Relaxed point defects in K2SiMg3P4 (Ibam)

Each is one defect in a periodic cell, named by the atoms that it adds and removes. Nearby atoms may have rearranged, and its site needn't be the most stable one. Unless it was free, the lattice is the bulk crystal's, which may come from another functional.

P in place of one Mg atom (K12Mg17P25Si6, charge +1), relaxed in r2SCAN:
60
Lattice="0 11.8448 0 8.8763 5.9224 -6.9572 -8.8763 5.9224 -6.9572" pbc="T T T"
P -1.939 16.681 -11.942
P -1.231 10.502 -11.785
P 1.504 13.046 -11.754
P 1.583 19 -11.799
P 0.348 14.808 -10.811
Mg -2.858 11.984 -10.55
Si 0.155 11.709 -10.479
Mg -2.913 14.943 -10.511
Mg -0.163 17.618 -10.513
Si 2.888 17.639 -10.517
Si -3.092 17.906 -10.468
Mg -2.965 9.035 -10.372
Mg 3.107 14.6 -10.374
Mg -0.03 20.557 -10.41
Mg 2.917 20.664 -10.44
Mg 3.059 11.708 -10.233
P -0.875 13.534 -9.433
P 1.526 16.163 -9.198
P -4.493 10.7 -9.065
P -4.299 16.509 -9.063
P 4.127 18.926 -9.072
P -1.695 19.115 -9.075
P 1.286 10.399 -9.022
P 4.694 13.134 -9
K 7.342 7.35 -6.974
K -7.487 10.45 -6.979
K 7.389 13.328 -6.956
K -7.382 16.35 -7.047
K -1.505 16.372 -6.96
K -4.414 7.291 -6.91
K 1.442 7.353 -6.9
K -1.497 10.337 -6.881
K 4.331 10.477 -6.886
K -4.542 13.306 -6.888
K 1.529 13.287 -6.863
K 4.444 16.309 -6.871
P 4.299 7.367 -4.85
P -4.65 10.387 -4.862
P -4.277 4.51 -4.778
P 1.699 4.648 -4.802
P -1.647 7.219 -4.819
P 1.287 10.548 -4.822
P -1.358 13.166 -4.842
P 4.482 13.394 -4.772
Mg -0.021 3.032 -3.524
Si -2.925 5.865 -3.458
Si 3.015 6.026 -3.481
Mg 0.028 8.831 -3.476
Mg -2.909 8.893 -3.454
Mg 2.986 9.029 -3.457
Mg -3.015 11.777 -3.5
Si -0.036 11.864 -3.469
Mg 0.027 5.929 -3.422
Mg 2.899 11.941 -3.441
Mg -2.984 14.678 -3.425
Mg 2.947 3.023 -3.345
P -1.651 4.532 -2.114
P 1.688 7.32 -2.117
P -1.317 10.495 -2.128
P 1.224 13.234 -2.079

K in place of one P atom (K13Mg18P23Si6, charge +2), loosely relaxed in r2SCAN:
60
Lattice="0 11.8448 0 8.8763 5.9224 -6.9572 -8.8763 5.9224 -6.9572" pbc="T T T"
P -1.577 16.308 -11.795
P 1.674 19.154 -11.816
P -1.057 10.721 -11.749
Mg -2.926 8.953 -10.509
Si -2.922 17.731 -10.464
Mg 0.025 17.759 -10.515
Si 2.951 17.801 -10.474
Mg 2.916 9.004 -10.4
Mg -2.891 11.876 -10.442
Mg -2.941 14.732 -10.399
Mg 0.029 20.7 -10.426
Mg 0.025 14.821 -10.193
Mg 3.081 14.861 -10.208
Si 0.042 11.884 -10.087
Mg 2.871 11.889 -10.064
P -4.563 10.497 -9.156
P -1.61 19.118 -9.17
P -4.225 16.427 -9.077
P 4.234 19.137 -9.135
P 4.642 13.26 -8.983
P 1.656 16.487 -9.048
P -1.365 13.216 -8.882
P 1.283 10.412 -8.837
K -4.105 7.4 -7.107
K 6.834 7.48 -7.13
K -7.312 10.682 -7.074
K -7.326 15.588 -7.139
K -4.281 13.173 -6.987
K -1.427 16.393 -6.96
K 1.468 7.362 -6.945
K -1.472 10.436 -6.879
K 4.353 10.458 -6.882
K 7.328 13.092 -6.95
K 4.41 16.346 -6.941
K 1.466 13.277 -6.796
K -7.579 6.732 -6.129
P 1.657 4.581 -4.873
P 4.304 7.27 -4.856
P 4.655 13.153 -4.853
P -4.48 4.783 -4.791
P -1.687 7.306 -4.841
P -4.646 10.482 -4.839
P 1.301 10.547 -4.798
P -1.317 13.198 -4.83
Mg -3.034 14.81 -3.595
Mg -0.035 3.059 -3.496
Mg -0.022 5.932 -3.53
Si 2.991 5.907 -3.547
Si -3.02 6.005 -3.488
Mg 0.005 8.842 -3.494
Mg -2.922 8.986 -3.46
Mg 2.986 8.957 -3.528
Mg -2.961 11.866 -3.48
Si -0.013 11.867 -3.452
Mg 2.97 14.754 -3.518
Mg 2.98 11.856 -3.435
P -1.741 4.609 -2.195
P 1.688 7.243 -2.207
P 1.302 13.254 -2.152
P -1.293 10.529 -2.089

K in place of one P atom (K13Mg18P23Si6, charge +4), relaxed in r2SCAN:
60
Lattice="0 11.8448 0 8.8763 5.9224 -6.9572 -8.8763 5.9224 -6.9572" pbc="T T T"
K 1.204 12.962 -12.875
P 1.676 19.125 -11.91
P -1.121 10.63 -11.776
P -1.574 16.316 -11.784
Mg -2.995 11.874 -10.558
Mg 0.038 17.787 -10.566
Mg -3.022 14.733 -10.509
Si 2.948 17.8 -10.526
Mg 0.046 20.598 -10.514
Mg 2.942 20.774 -10.524
Mg -2.955 8.925 -10.406
Si -2.915 17.742 -10.434
Mg 3.195 14.935 -10.077
Mg -0.123 15.046 -10.059
Si -0.238 11.533 -9.986
Mg 3.074 11.75 -9.943
P 4.192 19.118 -9.153
P -4.552 10.547 -9.135
P -4.194 16.401 -9.072
P 1.65 16.486 -9.051
P -1.562 19.108 -9.144
P -1.303 13.156 -8.998
P 1.284 10.404 -8.907
P 4.672 13.251 -8.944
K 6.81 7.467 -7.207
K -7.247 15.776 -7.211
K -4.11 7.375 -7.108
K -7.337 10.694 -7.137
K -4.316 13.194 -7.003
K 7.378 13.169 -6.951
K 1.443 7.319 -6.916
K 4.408 16.316 -6.876
K -1.512 10.392 -6.76
K 4.406 10.458 -6.78
K -1.477 16.414 -6.83
K 1.476 13.305 -6.718
P 4.251 7.281 -4.919
P 1.648 4.556 -4.833
P -4.449 4.78 -4.786
P -1.671 7.296 -4.843
P -4.657 10.446 -4.848
P 1.3 10.573 -4.783
P -1.311 13.207 -4.799
P 4.656 13.164 -4.804
Mg -3.015 14.801 -3.557
Mg -0.012 5.933 -3.5
Si 2.965 5.924 -3.543
Si -2.967 5.998 -3.484
Mg 0.017 8.846 -3.477
Mg -2.882 8.977 -3.473
Mg 2.959 8.966 -3.542
Mg -2.974 11.854 -3.482
Mg -0.024 3.046 -3.431
Si -0.02 11.864 -3.415
Mg 2.984 11.859 -3.388
Mg 2.964 14.756 -3.449
P -1.736 4.615 -2.153
P 1.691 7.269 -2.197
P -1.311 10.519 -2.077
P 1.294 13.22 -2.052

K in place of one P atom (K13Mg18P23Si6, charge -2), loosely relaxed in r2SCAN:
60
Lattice="0 11.8448 0 8.8763 5.9224 -6.9572 -8.8763 5.9224 -6.9572" pbc="T T T"
P -1.265 10.358 -11.778
P -1.705 16.387 -11.782
P 1.676 19.101 -11.688
Mg 0.16 14.456 -10.872
Mg -2.864 11.819 -10.466
Mg 2.971 14.827 -10.513
Mg -2.962 20.73 -10.482
Mg -2.863 14.727 -10.353
Mg 0.022 17.575 -10.406
Si -3.015 17.738 -10.448
Mg 2.896 9.064 -10.347
Si 0.052 11.708 -10.304
Si 3.024 17.825 -10.344
Mg -0.017 20.562 -10.303
Mg 2.727 12.05 -10.103
P -4.596 10.5 -9.127
P -1.684 19.029 -9.073
P 4.328 19.255 -9.084
P -1.28 13.181 -9.033
P -4.293 16.388 -9.027
P 1.785 16.499 -8.992
P 4.68 13.36 -8.885
P 1.26 10.31 -8.797
K 1.522 7.348 -6.971
K -4.171 7.473 -6.971
K 6.98 7.64 -7.045
K -4.247 13.168 -7.001
K 1.471 13.389 -6.973
K -7.469 15.377 -6.991
K -1.386 16.345 -7.039
K -1.422 10.508 -6.903
K 4.3 10.5 -6.912
K -7.34 10.564 -6.919
K 4.474 16.325 -6.941
K 7.247 13.111 -6.79
K -7.456 6.401 -6.158
P 1.606 4.636 -4.835
P 4.294 7.261 -4.829
P -1.713 7.382 -4.769
P -4.498 10.639 -4.772
P 1.316 10.56 -4.79
P 4.505 13.192 -4.833
P -1.266 13.283 -4.833
P -4.535 4.848 -4.748
Mg -3.038 14.91 -3.621
Si 2.98 5.919 -3.516
Mg -0.071 5.985 -3.487
Mg -0.008 8.889 -3.465
Mg 2.998 8.961 -3.494
Mg 2.936 14.775 -3.527
Mg -0.047 3.119 -3.443
Si -3.071 6.094 -3.384
Si 0.031 11.925 -3.445
Mg 2.952 11.868 -3.371
Mg -2.882 11.978 -3.417
Mg -2.944 9.075 -3.339
P -1.747 4.65 -2.151
P 1.683 7.248 -2.173
P 1.309 13.308 -2.124
P -1.222 10.605 -2.039

K in place of one P atom (K13Mg18P23Si6, charge +3, atomic moments summing to 0.4 μB), loosely relaxed in r2SCAN:
60
Lattice="0 11.8448 0 8.8763 5.9224 -6.9572 -8.8763 5.9224 -6.9572" pbc="T T T"
P -1.568 16.302 -11.779
P 1.672 19.141 -11.848
P -1.086 10.672 -11.743
Mg -2.946 11.87 -10.49
Mg 0.032 17.766 -10.524
Si 2.95 17.798 -10.49
Mg 0.04 20.641 -10.451
Mg -2.937 8.935 -10.447
Mg 2.932 8.969 -10.449
Mg -2.98 14.728 -10.446
Si -2.913 17.733 -10.442
Mg 3.124 14.887 -10.153
Mg -0.034 14.92 -10.118
Si -0.101 11.691 -10.008
Mg 2.934 11.844 -10.033
P -4.561 10.517 -9.138
P -4.212 16.412 -9.073
P -1.587 19.109 -9.14
P 4.215 19.125 -9.137
P 4.644 13.25 -8.959
P 1.655 16.485 -9.037
P -1.34 13.18 -8.918
P 1.29 10.397 -8.848
K 6.792 7.48 -7.17
K -7.244 15.705 -7.164
K -4.116 7.384 -7.095
K -7.326 10.702 -7.096
K -4.305 13.171 -6.981
K 1.458 7.329 -6.92
K 7.36 13.139 -6.945
K 4.399 16.325 -6.91
K -1.465 16.409 -6.883
K -1.492 10.399 -6.808
K 4.382 10.471 -6.845
K 1.475 13.291 -6.751
K -7.698 6.929 -6.04
P 4.28 7.271 -4.879
P 1.65 4.572 -4.845
P -4.468 4.778 -4.78
P -1.685 7.301 -4.825
P -4.651 10.465 -4.835
P 1.299 10.555 -4.792
P -1.315 13.205 -4.814
P 4.664 13.155 -4.826
Mg -3.024 14.805 -3.57
Mg -0.03 3.054 -3.459
Mg -0.021 5.934 -3.502
Si 2.976 5.916 -3.535
Si -3.004 5.998 -3.471
Mg 0.008 8.846 -3.475
Mg 2.97 8.959 -3.534
Mg -2.966 11.859 -3.478
Mg 2.969 14.753 -3.486
Mg -2.908 8.981 -3.446
Si -0.016 11.865 -3.436
Mg 2.985 11.854 -3.417
P -1.741 4.608 -2.163
P 1.689 7.259 -2.192
P -1.299 10.53 -2.073
P 1.304 13.233 -2.113

K in place of one P atom (K13Mg18P23Si6, charge +1, atomic moments summing to 0.3 μB), relaxed in r2SCAN:
60
Lattice="0 11.8448 0 8.8763 5.9224 -6.9572 -8.8763 5.9224 -6.9572" pbc="T T T"
P -1.61 16.347 -11.803
P 1.686 19.141 -11.765
P -1.136 10.568 -11.721
Mg -2.912 8.945 -10.5
Mg 3.02 14.847 -10.506
Si -2.937 17.729 -10.459
Mg 0.032 17.717 -10.47
Mg 2.921 9.004 -10.353
Mg -2.882 11.86 -10.436
Mg -2.909 14.733 -10.395
Mg 0.113 14.76 -10.361
Si 3 17.802 -10.448
Mg 0.029 20.635 -10.355
Si 0.067 11.765 -10.116
Mg 2.768 11.909 -10.126
P -4.571 10.503 -9.137
P 4.569 13.299 -9.055
P -4.238 16.41 -9.072
P 1.714 16.454 -9.078
P -1.638 19.075 -9.128
P 4.273 19.156 -9.105
P -1.311 13.214 -8.956
P 1.294 10.323 -8.776
K -4.176 7.422 -7.061
K 6.804 7.571 -7.097
K -7.247 15.522 -7.078
K 1.491 7.329 -6.959
K -7.294 10.646 -6.996
K -4.229 13.179 -6.996
K 4.391 16.327 -6.983
K -1.42 16.391 -6.984
K -1.456 10.456 -6.881
K 4.309 10.508 -6.912
K 7.286 13.137 -6.941
K 1.476 13.321 -6.856
K -7.781 6.592 -6.151
P 1.651 4.599 -4.858
P -4.533 10.592 -4.856
P -4.487 4.769 -4.784
P -1.7 7.332 -4.821
P 4.311 7.265 -4.847
P 1.306 10.564 -4.795
P -1.28 13.239 -4.826
P 4.63 13.161 -4.84
Mg -3.027 14.835 -3.59
Mg -0.024 3.088 -3.47
Si 2.995 5.912 -3.531
Si -3.055 6.027 -3.481
Mg -0.036 5.956 -3.52
Mg 0.005 8.865 -3.48
Mg 2.994 8.96 -3.528
Mg -2.908 11.914 -3.451
Mg 2.978 14.765 -3.516
Mg -2.937 9.034 -3.441
Si 0.014 11.895 -3.441
Mg 2.98 11.862 -3.419
P -1.752 4.639 -2.181
P 1.689 7.25 -2.199
P -1.256 10.562 -2.059
P 1.321 13.28 -2.14

K in place of one P atom (K13Mg18P23Si6, charge -1, atomic moments summing to 0.3 μB), relaxed in r2SCAN:
60
Lattice="0 11.8448 0 8.8763 5.9224 -6.9572 -8.8763 5.9224 -6.9572" pbc="T T T"
P -1.249 10.383 -11.773
P -1.689 16.386 -11.779
P 1.679 19.112 -11.684
Mg 0.17 14.501 -10.743
Mg -2.866 11.822 -10.46
Mg 2.982 14.838 -10.542
Mg -2.95 20.742 -10.484
Mg -2.869 14.725 -10.353
Mg 0.019 17.61 -10.4
Si -2.997 17.733 -10.439
Mg 2.908 9.052 -10.332
Si 0.054 11.696 -10.269
Si 3.023 17.824 -10.35
Mg -0.008 20.576 -10.301
Mg 2.728 12.029 -10.135
P -4.591 10.502 -9.124
P -1.684 19.042 -9.075
P 4.325 19.237 -9.069
P -1.283 13.181 -9.02
P 4.645 13.337 -8.95
P -4.28 16.394 -9.031
P 1.771 16.486 -9.012
P 1.28 10.315 -8.786
K 1.518 7.343 -6.966
K -4.19 7.474 -6.974
K 6.947 7.644 -7.033
K -4.241 13.17 -7.001
K 1.471 13.374 -6.955
K -7.45 15.383 -6.995
K 4.454 16.342 -6.957
K -1.4 16.362 -7.022
K -1.427 10.501 -6.906
K 4.286 10.498 -6.915
K -7.325 10.579 -6.91
K 7.223 13.109 -6.828
K -7.573 6.425 -6.165
P 1.63 4.624 -4.844
P -4.49 4.817 -4.75
P 4.301 7.265 -4.824
P -1.708 7.367 -4.784
P -4.498 10.648 -4.789
P 1.306 10.571 -4.788
P 4.534 13.166 -4.814
P -1.268 13.273 -4.836
Mg -3.031 14.888 -3.586
Mg -0.036 3.116 -3.46
Si 2.987 5.916 -3.516
Mg -0.051 5.98 -3.5
Mg -0.005 8.887 -3.47
Mg 2.999 8.963 -3.496
Mg 2.945 14.774 -3.513
Si -3.058 6.074 -3.409
Mg -2.947 9.07 -3.376
Si 0.02 11.926 -3.445
Mg 2.948 11.865 -3.364
Mg -2.889 11.971 -3.419
P -1.736 4.654 -2.156
P 1.683 7.25 -2.179
P 1.295 13.311 -2.124
P -1.231 10.603 -2.046

Mg in place of one P atom (K12Mg19P23Si6, charge +3), loosely relaxed in r2SCAN:
60
Lattice="0 11.8448 0 8.8763 5.9224 -6.9572 -8.8763 5.9224 -6.9572" pbc="T T T"
Mg 0.962 12.797 -12.911
P -0.99 10.783 -11.958
P -1.647 16.391 -11.865
P 1.697 19.146 -11.883
Mg -2.906 11.894 -10.601
Mg 0.028 17.776 -10.568
Mg 0.057 20.685 -10.574
Mg -2.967 8.936 -10.453
Mg 2.968 8.962 -10.486
Mg -2.969 14.761 -10.502
Mg 3.059 14.839 -10.508
Mg 0.032 14.876 -10.482
Si 2.972 17.791 -10.528
Mg 2.907 11.887 -10.407
Si -2.931 17.744 -10.429
Si -0.077 11.742 -10.165
P 1.658 16.403 -9.198
P -1.559 19.162 -9.193
P -4.455 10.574 -9.122
P -1.263 13.228 -9.071
P 4.538 13.244 -9.132
P 4.177 19.119 -9.113
P 1.314 10.497 -9.009
P -4.153 16.389 -9.023
K 6.7 7.551 -7.133
K -7.158 15.69 -7.142
K -4.116 7.36 -7.024
K -7.279 10.657 -7.013
K -4.251 13.236 -6.98
K 7.281 13.194 -6.99
K 4.292 16.264 -6.997
K 1.439 7.234 -6.947
K 4.286 10.568 -6.906
K -1.394 16.371 -6.926
K -1.444 10.459 -6.795
K 1.487 13.316 -6.761
P -4.342 4.659 -4.863
P 4.232 7.269 -4.887
P -4.544 10.564 -4.902
P -1.635 7.279 -4.818
P 1.652 4.467 -4.695
P 4.544 13.159 -4.715
P 1.293 10.596 -4.612
P -1.217 13.185 -4.614
Si 2.996 5.905 -3.492
Si -3 5.972 -3.499
Mg 2.977 8.945 -3.477
Mg -2.93 8.971 -3.491
Mg -2.991 14.781 -3.494
Mg -0.02 5.904 -3.445
Mg 0 8.809 -3.398
Mg -2.959 11.846 -3.386
Mg 2.986 2.905 -3.269
Mg -0.017 3.025 -3.208
Si -0.044 11.803 -3.209
Mg 2.963 11.841 -3.209
P -1.775 4.637 -2.091
P 1.709 7.226 -2.142
P -1.365 10.438 -1.963
P 1.259 13.154 -1.687

Mg in place of one P atom (K12Mg19P23Si6, charge +5), loosely relaxed in r2SCAN:
60
Lattice="0 11.8448 0 8.8763 5.9224 -6.9572 -8.8763 5.9224 -6.9572" pbc="T T T"
P -0.986 10.77 -11.945
P 1.74 19.117 -11.864
P -1.631 16.427 -11.773
Mg -2.939 11.913 -10.637
Mg 0.083 20.66 -10.605
Mg -3.012 14.786 -10.465
Mg 0.045 17.829 -10.527
Si 2.978 17.801 -10.461
Mg -2.974 8.941 -10.411
Mg 2.996 8.921 -10.445
Si -2.918 17.807 -10.399
Mg -0.072 15.033 -10.267
Mg 3.042 11.81 -10.223
Si -0.116 11.671 -10.108
Mg 3.184 14.934 -10.128
P -1.541 19.216 -9.154
P -4.456 10.588 -9.131
P -1.257 13.191 -9.079
P 1.63 16.453 -9.074
P 4.215 19.112 -9.064
P 1.311 10.48 -9
P 4.624 13.215 -9.009
P -4.156 16.453 -9.024
K -4.207 7.408 -6.99
K 6.526 8.155 -6.998
K -7.292 10.593 -7.017
K 7.401 13.165 -6.961
K -6.484 15.601 -6.985
K 1.446 7.285 -6.893
K -4.114 13.032 -6.93
K 4.365 16.368 -6.884
K -1.444 16.454 -6.855
K -1.426 10.318 -6.823
K 4.142 10.665 -6.797
K 1.448 13.404 -6.758
P 4.229 7.311 -4.88
P -4.314 4.692 -4.793
P -1.613 7.296 -4.8
P -4.583 10.49 -4.797
P 1.322 10.566 -4.753
P -1.283 13.201 -4.764
P 1.666 4.517 -4.723
P 4.575 13.195 -4.729
Si 2.993 5.941 -3.481
Si -2.934 5.975 -3.47
Mg -2.903 8.94 -3.481
Mg 2.982 8.97 -3.466
Mg -2.978 14.789 -3.492
Mg 0.023 5.922 -3.417
Mg 0.078 8.802 -3.431
Si -0.018 11.844 -3.446
Mg -2.969 11.884 -3.413
Mg 2.993 2.931 -3.334
Mg -0.032 3.033 -3.338
Mg 2.964 11.847 -3.295
P -1.717 4.63 -2.101
P 1.729 7.261 -2.11
P -1.312 10.472 -2.083
P 1.195 13.118 -1.864
Mg -0.179 11.66 -0.301

Mg in place of one P atom (K12Mg19P23Si6, charge +4, atomic moments summing to 0.3 μB), loosely relaxed in r2SCAN:
60
Lattice="0 11.8448 0 8.8763 5.9224 -6.9572 -8.8763 5.9224 -6.9572" pbc="T T T"
P -0.979 10.782 -11.928
P -1.629 16.422 -11.773
P 1.733 19.138 -11.821
Mg -2.886 11.909 -10.576
Mg -2.959 8.951 -10.461
Mg 0.036 17.819 -10.505
Mg 0.078 20.704 -10.545
Mg 2.985 8.961 -10.387
Mg -2.968 14.778 -10.417
Si -2.924 17.797 -10.405
Si 2.976 17.803 -10.446
Mg 2.944 11.868 -10.293
Mg -0.016 14.941 -10.309
Si 0.042 11.849 -10.194
Mg 3.13 14.897 -10.196
P -1.569 19.212 -9.157
P -4.454 10.561 -9.125
P 1.635 16.453 -9.076
P 4.232 19.113 -9.058
P 1.308 10.484 -8.973
P -1.275 13.208 -9.033
P 4.606 13.218 -9.032
P -4.169 16.451 -9.023
K -4.207 7.406 -6.982
K 6.527 8.157 -6.977
K -7.292 10.61 -6.987
K 7.39 13.161 -6.956
K -6.49 15.595 -6.962
K 1.455 7.294 -6.905
K -1.396 10.346 -6.89
K -4.099 13.031 -6.936
K -1.437 16.436 -6.892
K 4.358 16.366 -6.905
K 4.12 10.68 -6.846
K 1.443 13.39 -6.794
P -4.322 4.691 -4.786
P -1.616 7.288 -4.798
P 4.254 7.29 -4.85
P -4.589 10.502 -4.804
P -1.276 13.196 -4.762
P 1.669 4.509 -4.714
P 1.319 10.555 -4.749
P 4.562 13.183 -4.735
Si 3.008 5.927 -3.469
Si -2.957 5.973 -3.464
Mg -2.925 8.937 -3.486
Mg 2.996 8.959 -3.466
Mg -2.984 14.79 -3.499
Mg 0.018 5.915 -3.419
Mg 0.071 8.792 -3.435
Si -0.021 11.833 -3.439
Mg -2.969 11.881 -3.421
Mg 2.998 2.919 -3.331
Mg -0.034 3.026 -3.327
Mg 2.954 11.838 -3.296
P -1.722 4.625 -2.1
P 1.729 7.253 -2.109
P -1.321 10.459 -2.09
P 1.184 13.1 -1.858
Mg -0.205 11.633 -0.272

Mg in place of one P atom (K12Mg19P23Si6, charge -2, atomic moments summing to 0.3 μB), relaxed in r2SCAN:
60
Lattice="0 11.8448 0 8.8763 5.9224 -6.9572 -8.8763 5.9224 -6.9572" pbc="T T T"
Mg 1.338 13.281 -12.668
P -1.404 10.348 -11.848
P -1.753 16.504 -11.793
P 1.685 19.14 -11.742
Mg 0.025 14.794 -10.762
Si 0.065 11.886 -10.715
Mg 2.954 14.761 -10.666
Mg 2.865 11.944 -10.571
Mg -2.888 11.824 -10.451
Mg -2.981 8.924 -10.422
Mg 2.967 9 -10.361
Mg -2.909 14.746 -10.416
Mg -0.009 17.735 -10.435
Si -3.018 17.781 -10.402
Si 3.003 17.791 -10.416
Mg -0.014 20.679 -10.393
P -1.236 13.211 -9.167
P 1.311 10.49 -9.083
P 4.644 13.219 -9.071
P 1.7 16.419 -9.134
P -1.67 19.089 -9.051
P -4.582 10.544 -9.03
P -4.282 16.387 -9.047
P 4.298 19.125 -9.04
K 1.495 13.27 -7.123
K 1.49 7.311 -6.988
K 7.01 7.304 -6.982
K -1.407 10.542 -7.017
K 4.342 10.538 -6.974
K -7.387 15.971 -6.961
K -1.399 16.288 -6.994
K -4.217 7.25 -6.943
K -7.364 10.68 -6.941
K -4.334 13.298 -6.937
K 7.284 13.28 -6.879
K 4.387 16.254 -6.937
P -4.213 4.562 -4.807
P 4.264 7.235 -4.827
P -1.632 7.254 -4.81
P 1.315 10.52 -4.825
P -4.519 10.618 -4.847
P -1.236 13.233 -4.78
P 1.661 4.542 -4.729
P 4.489 13.208 -4.743
Mg 0.007 8.823 -3.501
Mg 2.983 8.949 -3.515
Mg -2.958 8.967 -3.48
Si -2.96 5.932 -3.432
Mg -0.004 5.921 -3.43
Si 2.989 5.919 -3.445
Si 0.025 11.847 -3.426
Mg 2.908 11.836 -3.362
Mg -2.908 11.878 -3.445
Mg -2.932 14.764 -3.449
Mg 2.944 2.891 -3.313
Mg 0.008 3.009 -3.321
P -1.665 4.606 -2.051
P 1.683 7.297 -2.128
P -1.275 10.485 -2.108
P 1.27 13.138 -1.92

Si in place of one Mg atom (K32Mg47P64Si17, charge +2), relaxed in r2SCAN:
160
Lattice="-11.8351 11.8448 0 11.8351 11.8448 0 -11.8351 0 -13.9144" pbc="T T T"
P -13.472 4.563 -11.798
P -7.574 4.574 -11.792
P -16.119 7.287 -11.799
P -10.165 7.26 -11.794
P -4.251 7.268 -11.771
P -13.135 10.509 -11.801
P -7.213 10.502 -11.787
P -1.281 10.516 -11.775
P -16.474 13.178 -11.775
P -10.54 13.189 -11.787
P -4.619 13.184 -11.798
P -13.5 16.426 -11.772
P -7.587 16.433 -11.793
P -10.177 19.119 -11.793
P -10.354 1.188 -11.705
P -19.234 10.66 -11.704
Mg -5.935 3.04 -10.484
Mg -14.782 8.949 -10.47
Mg -2.972 14.744 -10.468
Mg -11.817 20.654 -10.487
Si -8.877 0.001 -10.436
Mg -8.877 2.946 -10.436
Mg -11.818 3.039 -10.387
Si -14.796 5.924 -10.441
Mg -11.833 5.933 -10.448
Si -8.876 5.934 -10.436
Mg -5.919 5.934 -10.422
Si -2.957 5.925 -10.431
Mg -11.832 8.825 -10.446
Mg -5.923 8.826 -10.427
Mg -2.971 8.949 -10.401
Mg -8.877 8.954 -10.435
Si -17.705 11.847 -10.435
Mg -14.765 11.846 -10.438
Si -11.831 11.846 -10.436
Mg -8.877 11.845 -10.436
Si -5.923 11.845 -10.435
Mg -2.99 11.846 -10.435
Si -0.049 11.846 -10.436
Mg -14.781 14.744 -10.404
Mg -8.877 14.737 -10.436
Mg -11.83 14.866 -10.428
Mg -5.923 14.866 -10.444
Mg -11.832 17.76 -10.423
Si -8.876 17.757 -10.436
Mg -5.92 17.76 -10.448
Mg -8.876 20.745 -10.435
Mg -5.937 20.654 -10.386
P -7.4 1.188 -9.166
P 1.481 10.659 -9.168
P -10.178 4.573 -9.079
P -4.28 4.563 -9.073
P -13.503 7.267 -9.101
P -7.588 7.259 -9.077
P -1.635 7.285 -9.072
P -16.473 10.515 -9.097
P -10.541 10.501 -9.085
P -4.619 10.508 -9.071
P -13.136 13.183 -9.074
P -7.214 13.189 -9.085
P -1.28 13.177 -9.096
P -10.165 16.432 -9.078
P -4.253 16.425 -9.1
P -7.576 19.118 -9.078
K -1.466 4.525 -6.923
K -7.395 4.604 -6.888
K -10.373 7.345 -6.924
K -4.452 7.321 -6.924
K -13.275 10.434 -6.919
K -7.414 10.451 -6.928
K -10.34 13.239 -6.93
K -4.479 13.257 -6.919
K -7.382 16.344 -6.924
K -1.491 16.398 -6.912
K -10.359 19.086 -6.886
K -4.429 19.137 -6.91
K -1.611 10.442 -6.844
K 4.442 10.38 -6.845
K -16.141 13.249 -6.846
K 1.477 13.311 -6.846
P 1.292 10.5 -4.861
P 4.626 13.189 -4.864
P -4.256 4.581 -4.834
P -7.577 7.275 -4.82
P -1.661 7.265 -4.833
P -10.53 10.507 -4.807
P -4.624 10.507 -4.817
P -13.127 13.185 -4.817
P -7.222 13.184 -4.805
P -1.308 13.195 -4.841
P -10.176 16.414 -4.819
P -4.26 16.424 -4.829
P 1.657 16.43 -4.838
P -7.576 19.105 -4.836
P -1.657 19.112 -4.829
P -4.608 22.341 -4.841
Mg -2.959 2.9 -3.479
Mg -5.918 3.024 -3.492
Mg 0.001 3.025 -3.464
Si -8.877 5.922 -3.48
Mg -5.916 5.921 -3.48
Si -2.959 5.923 -3.479
Mg -0.002 5.922 -3.479
Si 2.959 5.922 -3.478
Mg -5.918 8.82 -3.468
Mg 0 8.82 -3.489
Mg -8.874 8.948 -3.464
Mg -2.959 8.946 -3.478
Mg 2.957 8.947 -3.493
Si -11.835 11.843 -3.457
Si -5.917 11.847 -3.457
Si 0 11.847 -3.499
Mg 2.96 11.844 -3.507
Si 5.919 11.842 -3.5
Mg -2.958 11.851 -3.478
Mg -8.877 14.742 -3.462
Mg -2.959 14.745 -3.48
Mg 2.96 14.741 -3.497
Mg -5.916 14.873 -3.471
Mg -0.001 14.873 -3.485
Mg -5.918 17.767 -3.479
Si -2.959 17.767 -3.479
Mg 0 17.767 -3.48
Mg -5.917 20.662 -3.485
Mg -0.001 20.662 -3.473
Mg -2.959 20.789 -3.478
Mg -2.958 23.685 -3.478
Mg -8.877 11.845 -3.449
P 1.305 13.183 -2.152
P -1.661 4.58 -2.123
P -4.258 7.263 -2.125
P 1.659 7.274 -2.137
P -7.209 10.499 -2.095
P -1.293 10.506 -2.139
P 4.614 10.506 -2.15
P -10.544 13.189 -2.094
P -4.609 13.194 -2.116
P 7.21 13.184 -2.14
P -7.575 16.43 -2.119
P -1.657 16.422 -2.128
P 4.257 16.412 -2.139
P -4.261 19.111 -2.129
P 1.657 19.104 -2.121
P -1.309 22.34 -2.116
K 1.477 4.604 -0.069
K -10.36 10.379 -0.112
K -4.306 10.441 -0.112
K 10.224 13.248 -0.112
K -7.395 13.31 -0.113
K 4.442 19.086 -0.071
K -4.451 4.525 -0.033
K -1.466 7.32 -0.034
K 4.455 7.345 -0.034
K 7.357 10.433 -0.037
K 1.497 10.451 -0.028
K 4.422 13.239 -0.029
K -1.439 13.257 -0.039
K 1.464 16.344 -0.033
K -4.427 16.398 -0.045
K -1.489 19.137 -0.047
